Relaxed structures: Rb2MgCl2Br2

Films of Rb2MgCl2Br2 with (100) faces were cut to different thicknesses. Each has the bulk's composition, and bare surfaces. Indices refer to the conventional cell of the ordered crystal (I4/mmm). The in-plane lattice was held at the bulk's, and all atoms relaxed.

The (100) surface of Rb2MgCl2Br2 (I4/mmm), 5.0 Å film, relaxed in HSE06 (VASP):
14
Lattice="17.1509 0 0 0 5.0546 0 0 0 15.4984" pbc="T T F"
Cl 0 0 6.045
Rb 2.459 2.527 6.599
Br 5.996 2.527 6.617
Br 11.155 2.527 6.617
Rb 14.692 2.527 6.599
Cl 8.575 0 6.733
Mg 8.575 2.527 7.057
Mg 0 0 8.442
Cl 0 2.527 8.765
Br 2.579 0 8.881
Rb 6.117 0 8.899
Rb 11.034 0 8.899
Br 14.572 0 8.881
Cl 8.575 2.527 9.453

The (100) surface of Rb2MgCl2Br2 (I4/mmm), 5.0 Å film, relaxed in PBEsol (VASP):
14
Lattice="16.8434 0 0 0 4.9942 0 0 0 15.4984" pbc="T T F"
Cl 0 0 6.117
Cl 8.422 0 6.638
Br 5.841 2.497 6.595
Br 11.003 2.497 6.595
Rb 2.386 2.497 6.661
Rb 14.457 2.497 6.661
Mg 8.422 2.497 6.984
Mg 0 0 8.515
Rb 6.035 0 8.837
Rb 10.808 0 8.837
Br 2.581 0 8.904
Br 14.262 0 8.904
Cl 0 2.497 8.86
Cl 8.422 2.497 9.381

The (100) surface of Rb2MgCl2Br2 (I4/mmm), 5.0 Å film, relaxed in r2SCAN (VASP):
14
Lattice="17.0154 0 0 0 5.0218 0 0 0 15.4984" pbc="T T F"
Cl 0 0 6.067
Rb 2.431 2.511 6.585
Br 5.921 2.511 6.617
Br 11.094 2.511 6.617
Rb 14.585 2.511 6.585
Cl 8.508 0 6.71
Mg 8.508 2.511 7.031
Mg 0 0 8.467
Cl 0 2.511 8.789
Br 2.586 0 8.881
Rb 6.077 0 8.913
Rb 10.938 0 8.913
Br 14.429 0 8.881
Cl 8.508 2.511 9.432

The (100) surface of Rb2MgCl2Br2 (I4/mmm), 7.5 Å film, relaxed in HSE06 (VASP):
21
Lattice="17.1509 0 0 0 5.0546 0 0 0 17.9968" pbc="T T F"
Cl 8.575 0 6.347
Br 5.957 2.527 6.406
Br 11.193 2.527 6.406
Cl 0 0 6.507
Rb 2.482 2.527 6.645
Mg 8.575 2.527 6.568
Rb 14.669 2.527 6.645
Mg 0 0 8.998
Br 2.739 0 8.998
Rb 6.292 0 8.998
Rb 10.859 0 8.998
Br 14.412 0 8.998
Cl 0 2.527 8.998
Cl 8.575 2.527 8.998
Rb 2.482 2.527 11.352
Mg 8.575 2.527 11.429
Rb 14.669 2.527 11.352
Cl 0 0 11.49
Cl 8.575 0 11.65
Br 5.957 2.527 11.591
Br 11.193 2.527 11.591

The (100) surface of Rb2MgCl2Br2 (I4/mmm), 7.5 Å film, relaxed in PBEsol (VASP):
21
Lattice="16.8434 0 0 0 4.9942 0 0 0 17.9968" pbc="T T F"
Cl 8.422 0 6.348
Cl 0 0 6.511
Br 5.807 2.497 6.466
Br 11.036 2.497 6.466
Mg 8.422 2.497 6.577
Rb 2.416 2.497 6.682
Rb 14.428 2.497 6.682
Mg 0 0 8.998
Br 2.708 0 8.998
Rb 6.186 0 8.998
Rb 10.657 0 8.998
Br 14.135 0 8.998
Cl 0 2.497 8.998
Cl 8.422 2.497 8.998
Rb 2.416 2.497 11.314
Rb 14.428 2.497 11.314
Mg 8.422 2.497 11.42
Cl 0 0 11.486
Br 5.807 2.497 11.531
Br 11.036 2.497 11.531
Cl 8.422 0 11.649

The (100) surface of Rb2MgCl2Br2 (I4/mmm), 7.5 Å film, relaxed in r2SCAN (VASP):
21
Lattice="17.0154 0 0 0 5.0218 0 0 0 17.9968" pbc="T T F"
Cl 8.508 0 6.348
Br 5.884 2.511 6.433
Br 11.131 2.511 6.433
Cl 0 0 6.502
Rb 2.445 2.511 6.641
Mg 8.508 2.511 6.575
Rb 14.571 2.511 6.641
Mg 0 0 8.998
Br 2.731 0 8.998
Rb 6.236 0 8.998
Rb 10.779 0 8.998
Br 14.285 0 8.998
Cl 0 2.511 8.998
Cl 8.508 2.511 8.998
Rb 2.445 2.511 11.356
Mg 8.508 2.511 11.421
Rb 14.571 2.511 11.356
Cl 0 0 11.495
Cl 8.508 0 11.649
Br 5.884 2.511 11.564
Br 11.131 2.511 11.564

The (100) surface of Rb2MgCl2Br2 (I4/mmm), 10.0 Å film, relaxed in HSE06 (VASP):
28
Lattice="17.1509 0 0 0 5.0546 0 0 0 20.4953" pbc="T T F"
Cl 0 0 6.325
Br 5.988 2.527 6.443
Br 11.163 2.527 6.443
Cl 8.575 0 6.486
Rb 2.465 2.527 6.604
Rb 14.686 2.527 6.604
Mg 8.575 2.527 6.721
Mg 0 0 8.78
Br 2.71 0 8.908
Rb 6.224 0 8.9
Rb 10.927 0 8.9
Br 14.441 0 8.908
Cl 0 2.527 8.88
Cl 8.575 2.527 9.168
Cl 0 0 11.327
Cl 8.575 0 11.616
Rb 2.351 2.527 11.595
Br 5.866 2.527 11.587
Br 11.285 2.527 11.587
Rb 14.8 2.527 11.595
Mg 8.575 2.527 11.716
Mg 0 0 13.774
Rb 6.111 0 13.892
Rb 11.04 0 13.892
Cl 0 2.527 14.01
Br 2.587 0 14.052
Br 14.564 0 14.052
Cl 8.575 2.527 14.17

The (100) surface of Rb2MgCl2Br2 (I4/mmm), 10.0 Å film, relaxed in PBEsol (VASP):
28
Lattice="16.8434 0 0 0 4.9942 0 0 0 20.4953" pbc="T T F"
Cl 0 0 6.357
Cl 8.422 0 6.478
Br 5.833 2.497 6.504
Br 11.01 2.497 6.504
Rb 2.405 2.497 6.668
Mg 8.422 2.497 6.725
Rb 14.438 2.497 6.668
Mg 0 0 8.805
Br 2.687 0 8.941
Rb 6.127 0 8.915
Rb 10.717 0 8.915
Br 14.157 0 8.941
Cl 0 2.497 8.921
Cl 8.422 2.497 9.163
Cl 0 0 11.332
Cl 8.422 0 11.575
Rb 2.295 2.497 11.58
Br 5.735 2.497 11.555
Br 11.109 2.497 11.555
Rb 14.548 2.497 11.58
Mg 8.422 2.497 11.69
Mg 0 0 13.77
Rb 6.016 0 13.827
Rb 10.827 0 13.827
Br 2.588 0 13.991
Br 14.255 0 13.991
Cl 0 2.497 14.017
Cl 8.422 2.497 14.138

The (100) surface of Rb2MgCl2Br2 (I4/mmm), 10.0 Å film, relaxed in r2SCAN (VASP):
28
Lattice="17.0154 0 0 0 5.0218 0 0 0 20.4953" pbc="T T F"
Cl 0 0 6.351
Cl 8.508 0 6.479
Br 5.911 2.511 6.467
Br 11.104 2.511 6.467
Rb 2.439 2.511 6.614
Rb 14.576 2.511 6.614
Mg 8.508 2.511 6.718
Mg 0 0 8.807
Br 2.71 0 8.935
Rb 6.181 0 8.924
Rb 10.834 0 8.924
Br 14.305 0 8.935
Cl 0 2.511 8.907
Cl 8.508 2.511 9.156
Cl 0 0 11.339
Cl 8.508 0 11.588
Rb 2.327 2.511 11.572
Br 5.797 2.511 11.56
Br 11.218 2.511 11.56
Rb 14.689 2.511 11.572
Mg 8.508 2.511 11.688
Mg 0 0 13.777
Rb 6.068 0 13.881
Rb 10.947 0 13.881
Br 2.596 0 14.029
Br 14.419 0 14.029
Cl 0 2.511 14.016
Cl 8.508 2.511 14.144

The (100) surface of Rb2MgCl2Br2 (I4/mmm), 12.5 Å film, relaxed in HSE06 (VASP):
35
Lattice="17.1509 0 0 0 5.0546 0 0 0 22.9937" pbc="T T F"
Cl 8.575 0 6.345
Cl 0 0 6.429
Br 5.968 2.527 6.366
Br 11.183 2.527 6.366
Rb 2.465 2.527 6.648
Mg 8.575 2.527 6.577
Rb 14.686 2.527 6.648
Mg 0 0 8.903
Rb 6.245 0 8.863
Rb 10.906 0 8.863
Br 2.698 0 8.973
Br 14.453 0 8.973
Cl 0 2.527 8.98
Cl 8.575 2.527 9.014
Cl 0 0 11.497
Cl 8.575 0 11.497
Rb 2.398 2.527 11.497
Br 5.883 2.527 11.497
Mg 8.575 2.527 11.497
Br 11.268 2.527 11.497
Rb 14.753 2.527 11.497
Br 2.698 0 14.021
Br 14.453 0 14.021
Cl 0 2.527 14.014
Cl 8.575 2.527 13.98
Mg 0 0 14.091
Rb 6.245 0 14.13
Rb 10.906 0 14.13
Rb 2.465 2.527 16.345
Rb 14.686 2.527 16.345
Mg 8.575 2.527 16.417
Cl 0 0 16.565
Cl 8.575 0 16.649
Br 5.968 2.527 16.628
Br 11.183 2.527 16.628

The (100) surface of Rb2MgCl2Br2 (I4/mmm), 12.5 Å film, relaxed in PBEsol (VASP):
35
Lattice="16.8434 0 0 0 4.9942 0 0 0 22.9937" pbc="T T F"
Cl 8.422 0 6.369
Br 5.816 2.497 6.449
Br 11.028 2.497 6.449
Cl 0 0 6.469
Mg 8.422 2.497 6.607
Rb 2.405 2.497 6.721
Rb 14.438 2.497 6.721
Mg 0 0 8.933
Rb 6.144 0 8.903
Rb 10.7 0 8.903
Br 2.678 0 9.013
Br 14.165 0 9.013
Cl 0 2.497 9.018
Cl 8.422 2.497 9.034
Cl 0 0 11.497
Cl 8.422 0 11.497
Rb 2.344 2.497 11.497
Br 5.747 2.497 11.497
Mg 8.422 2.497 11.497
Br 11.096 2.497 11.497
Rb 14.5 2.497 11.497
Br 2.678 0 13.98
Br 14.165 0 13.98
Cl 0 2.497 13.975
Cl 8.422 2.497 13.96
Mg 0 0 14.06
Rb 6.144 0 14.091
Rb 10.7 0 14.091
Rb 2.405 2.497 16.273
Rb 14.438 2.497 16.273
Mg 8.422 2.497 16.387
Cl 0 0 16.525
Br 5.816 2.497 16.544
Br 11.028 2.497 16.544
Cl 8.422 0 16.624

The (100) surface of Rb2MgCl2Br2 (I4/mmm), 12.5 Å film, relaxed in r2SCAN (VASP):
35
Lattice="17.0154 0 0 0 5.0218 0 0 0 22.9937" pbc="T T F"
Cl 0 0 6.448
Cl 8.508 0 6.36
Br 5.893 2.511 6.403
Br 11.122 2.511 6.403
Mg 8.508 2.511 6.594
Rb 2.436 2.511 6.663
Rb 14.579 2.511 6.663
Mg 0 0 8.922
Rb 6.195 0 8.892
Rb 10.821 0 8.892
Br 2.7 0 8.996
Br 14.315 0 8.996
Cl 0 2.511 8.996
Cl 8.508 2.511 9.024
Cl 0 0 11.497
Cl 8.508 0 11.497
Rb 2.37 2.511 11.497
Br 5.812 2.511 11.497
Mg 8.508 2.511 11.497
Br 11.204 2.511 11.497
Rb 14.646 2.511 11.497
Br 2.7 0 13.998
Br 14.315 0 13.998
Cl 0 2.511 13.998
Cl 8.508 2.511 13.97
Mg 0 0 14.072
Rb 6.195 0 14.101
Rb 10.821 0 14.101
Rb 2.436 2.511 16.331
Rb 14.579 2.511 16.331
Mg 8.508 2.511 16.4
Cl 0 0 16.546
Cl 8.508 0 16.633
Br 5.893 2.511 16.59
Br 11.122 2.511 16.59
